Relaxed structures: Fm-3m SrTe(100) on P63/mmc WSe2(0001)

5 cells of SrTe(100) on 12 of WSe2(0001), with [001] along [11-20]; the film is strained by +2.7% and −1.2% in the plane and +0.0% along its normal. The learned potential PET-MAD placed the film on the substrate, for up to three pairs of terminations. DFT then relaxed up to 6 Å on each side of the interface, with the rest of the substrate held and the rest of the film rigid, and the same atoms of each slab alone.

The interface (96 Se, 30 Sr, 30 Te and 48 W atoms), relaxed in r2SCAN+rVV10:
204
Lattice="6.5986 0 0 -3.2993 17.1438 0 0 0 57.6" pbc="T T F"
Se 1.656 0.946 7.172
Se 4.955 0.946 7.172
Se 0.006 3.803 7.172
Se 3.306 3.803 7.172
Se 1.656 6.66 7.172
Se 4.955 6.66 7.172
Se 0.006 9.517 7.172
Se 3.306 9.517 7.172
Se -1.643 12.375 7.172
Se 1.656 12.375 7.172
Se 0.006 15.232 7.172
Se 3.306 15.232 7.172
W 0.004 1.898 8.835
W 3.303 1.898 8.835
W 1.653 4.755 8.835
W 4.953 4.755 8.835
W 0.004 7.613 8.835
W 3.303 7.613 8.835
W -1.646 10.47 8.835
W 1.653 10.47 8.835
W 0.004 13.327 8.835
W 3.303 13.327 8.835
W -1.646 16.185 8.835
W 1.653 16.185 8.835
Se 1.653 0.945 10.495
Se 4.953 0.945 10.495
Se 0.004 3.802 10.495
Se 3.303 3.802 10.495
Se 1.653 6.66 10.495
Se 4.953 6.66 10.495
Se 0.004 9.517 10.495
Se 3.303 9.517 10.495
Se -1.646 12.374 10.495
Se 1.654 12.374 10.495
Se 0.004 15.232 10.495
Se 3.303 15.232 10.495
Se 0 1.905 13.811
Se 3.299 1.905 13.811
Se 1.65 4.762 13.811
Se 4.949 4.762 13.811
Se 0 7.619 13.811
Se 3.299 7.619 13.811
Se -1.65 10.477 13.811
Se 1.65 10.477 13.811
Se 0 13.334 13.811
Se 3.299 13.334 13.811
Se -1.65 16.191 13.811
Se 1.65 16.191 13.811
W 1.65 0.952 15.478
W 4.949 0.952 15.478
W 0 3.81 15.478
W 3.299 3.81 15.478
W 1.65 6.667 15.478
W 4.949 6.667 15.478
W 0 9.524 15.478
W 3.299 9.524 15.478
W -1.65 12.382 15.478
W 1.65 12.382 15.478
W 0 15.239 15.478
W 3.299 15.239 15.478
Se 0 1.905 17.144
Se 3.299 1.905 17.144
Se 1.65 4.762 17.144
Se 4.949 4.762 17.144
Se 0 7.619 17.144
Se 3.299 7.619 17.144
Se -1.65 10.477 17.144
Se 1.65 10.477 17.144
Se 0 13.334 17.144
Se 3.299 13.334 17.144
Se -1.65 16.191 17.144
Se 1.65 16.191 17.144
Se 1.65 0.952 20.353
Se 4.949 0.952 20.353
Se 0 3.81 20.353
Se 3.299 3.81 20.353
Se 1.65 6.667 20.353
Se 4.949 6.667 20.353
Se 0 9.524 20.353
Se 3.299 9.524 20.353
Se -1.65 12.382 20.353
Se 1.65 12.382 20.353
Se 0 15.239 20.353
Se 3.299 15.239 20.353
W 0 1.905 22.019
W 3.299 1.905 22.019
W 1.65 4.762 22.019
W 4.949 4.762 22.019
W 0 7.619 22.019
W 3.299 7.619 22.019
W -1.65 10.477 22.019
W 1.65 10.477 22.019
W 0 13.334 22.019
W 3.299 13.334 22.019
W -1.65 16.191 22.019
W 1.65 16.191 22.019
Se 1.65 0.952 23.686
Se 4.949 0.952 23.686
Se 0 3.81 23.686
Se 3.299 3.81 23.686
Se 1.65 6.667 23.686
Se 4.949 6.667 23.686
Se 0 9.524 23.686
Se 3.299 9.524 23.686
Se -1.65 12.382 23.686
Se 1.65 12.382 23.686
Se 0 15.239 23.686
Se 3.299 15.239 23.686
Se 0.01 1.92 26.94
Se 3.297 1.907 26.916
Se 1.645 4.78 26.948
Se 4.957 4.774 26.937
Se -0.001 13.323 26.944
Se -1.657 16.194 26.942
Se 1.66 16.185 26.925
Se 0.006 7.632 26.966
Se 3.302 7.628 26.961
Se -1.65 10.478 26.972
Se 1.655 10.476 26.965
Se 3.308 13.333 26.965
W 1.66 0.96 28.604
W 4.948 0.954 28.58
W -0.002 3.82 28.616
W 3.303 3.808 28.587
W 1.656 6.674 28.629
W 4.951 6.666 28.62
W 0.003 9.533 28.634
W 3.301 9.524 28.639
W -1.641 12.384 28.635
W 1.651 12.387 28.619
W 0.005 15.243 28.587
W 3.297 15.246 28.622
Se 3.315 1.908 30.244
Se -0.005 1.903 30.271
Se 1.664 4.755 30.283
Se 4.936 4.753 30.271
Se -0.001 7.622 30.299
Se 3.31 7.609 30.296
Se -1.649 10.479 30.31
Se 1.653 10.491 30.3
Se 3.3 13.342 30.299
Se 0.01 13.359 30.274
Se -1.636 16.199 30.277
Se 1.637 16.208 30.256
Te 2.666 2.086 33.788
Sr 5.978 2.079 33.827
Te -0.618 5.516 33.761
Sr 2.672 5.514 33.812
Sr -0.628 8.938 33.8
Te 2.669 8.948 33.771
Te -0.629 12.355 33.77
Sr 2.677 12.372 33.809
Sr -0.63 15.796 33.818
Te 2.681 15.792 33.775
Sr 2.671 2.082 37.103
Te 5.971 2.082 37.11
Sr -0.623 5.514 37.09
Te 2.676 5.511 37.102
Te -0.626 8.937 37.098
Sr 2.673 8.941 37.092
Sr -0.627 12.363 37.093
Te 2.673 12.368 37.102
Te -0.623 15.795 37.105
Sr 2.676 15.793 37.096
Te 2.674 2.081 40.428
Sr 5.973 2.081 40.428
Te -0.625 5.51 40.428
Sr 2.674 5.51 40.428
Sr -0.625 8.939 40.428
Te 2.674 8.939 40.428
Te -0.625 12.367 40.428
Sr 2.674 12.367 40.428
Sr -0.625 15.796 40.428
Te 2.674 15.796 40.428
Sr 2.674 2.081 43.769
Te 5.973 2.081 43.769
Sr -0.625 5.51 43.769
Te 2.674 5.51 43.769
Te -0.625 8.939 43.769
Sr 2.674 8.939 43.769
Sr -0.625 12.367 43.769
Te 2.674 12.367 43.769
Te -0.625 15.796 43.769
Sr 2.674 15.796 43.769
Te 2.679 2.085 47.069
Sr 5.979 2.087 47.112
Te -0.621 5.514 47.069
Sr 2.68 5.515 47.112
Sr -0.62 8.944 47.112
Te 2.679 8.943 47.069
Te -0.621 12.371 47.069
Sr 2.68 12.373 47.112
Sr -0.62 15.802 47.112
Te 2.679 15.8 47.069
Sr 2.677 2.085 50.319
Sr -0.622 5.513 50.319
Sr 2.677 8.942 50.319
Sr -0.622 12.371 50.319
Sr 2.677 15.8 50.319
Te 5.976 2.086 50.446
Te 2.677 5.515 50.446
Te -0.623 8.944 50.446
Te 2.677 12.373 50.446
Te -0.623 15.801 50.446

The strained slab of Fm-3m SrTe(100) alone (30 Sr and 30 Te atoms), relaxed in r2SCAN+rVV10:
60
Lattice="6.5986 0 0 -3.2993 17.1438 0 0 0 30.24" pbc="T T F"
Te 2.678 2.083 6.773
Te -0.622 5.512 6.773
Te 2.678 8.941 6.773
Te -0.622 12.37 6.773
Te 2.678 15.798 6.773
Sr 5.978 2.081 6.899
Sr 2.678 5.51 6.899
Sr -0.621 8.938 6.899
Sr 2.678 12.367 6.899
Sr -0.621 15.796 6.899
Sr 2.678 2.08 10.106
Te 5.977 2.082 10.149
Sr -0.622 5.509 10.106
Te 2.677 5.511 10.149
Te -0.622 8.94 10.149
Sr 2.678 8.937 10.106
Sr -0.622 12.366 10.106
Te 2.677 12.368 10.149
Te -0.622 15.797 10.149
Sr 2.678 15.795 10.106
Te 2.676 2.078 13.449
Sr 5.975 2.078 13.449
Te -0.624 5.507 13.449
Sr 2.676 5.507 13.449
Sr -0.624 8.936 13.449
Te 2.676 8.936 13.449
Te -0.624 12.364 13.449
Sr 2.676 12.364 13.449
Sr -0.624 15.793 13.449
Te 2.676 15.793 13.449
Sr 2.676 2.078 16.79
Te 5.975 2.078 16.79
Sr -0.624 5.507 16.79
Te 2.676 5.507 16.79
Te -0.624 8.936 16.79
Sr 2.676 8.936 16.79
Sr -0.624 12.364 16.79
Te 2.676 12.364 16.79
Te -0.624 15.793 16.79
Sr 2.676 15.793 16.79
Te 2.68 2.082 20.09
Sr 5.981 2.084 20.134
Te -0.619 5.511 20.09
Sr 2.681 5.512 20.134
Sr -0.618 8.941 20.134
Te 2.68 8.94 20.09
Te -0.619 12.368 20.09
Sr 2.681 12.37 20.134
Sr -0.618 15.799 20.134
Te 2.68 15.797 20.09
Sr 2.679 2.082 23.341
Sr -0.62 5.51 23.341
Sr 2.679 8.939 23.341
Sr -0.62 12.368 23.341
Sr 2.679 15.797 23.341
Te 5.978 2.083 23.468
Te 2.678 5.512 23.468
Te -0.621 8.941 23.468
Te 2.678 12.37 23.468
Te -0.621 15.798 23.468
